Relaxed crystal structures

Ac49Ru (R-3m), relaxed in PBEsol:
{"group": "R-3m", "cell": {"a": 19.369, "c": 19.005}, "sites": [["Ru", "3a", 0, 0, 0], ["Ac", "18f", 0.1886, 0, 0], ["Ac", "18f", 0.3984, 0, 0], ["Ac", "18h", 0.1998, 0.8002, -0.0016], ["Ac", "18h", 0.4003, 0.5997, -0.0011], ["Ac", "3b", 0, 0, 0.5], ["Ac", "18g", 0.1992, 0, 0.5], ["Ac", "18g", 0.4012, 0, 0.5], ["Ac", "18h", 0.9371, 0.0629, 0.1574], ["Ac", "18h", 0.1346, 0.8654, 0.1675]]}
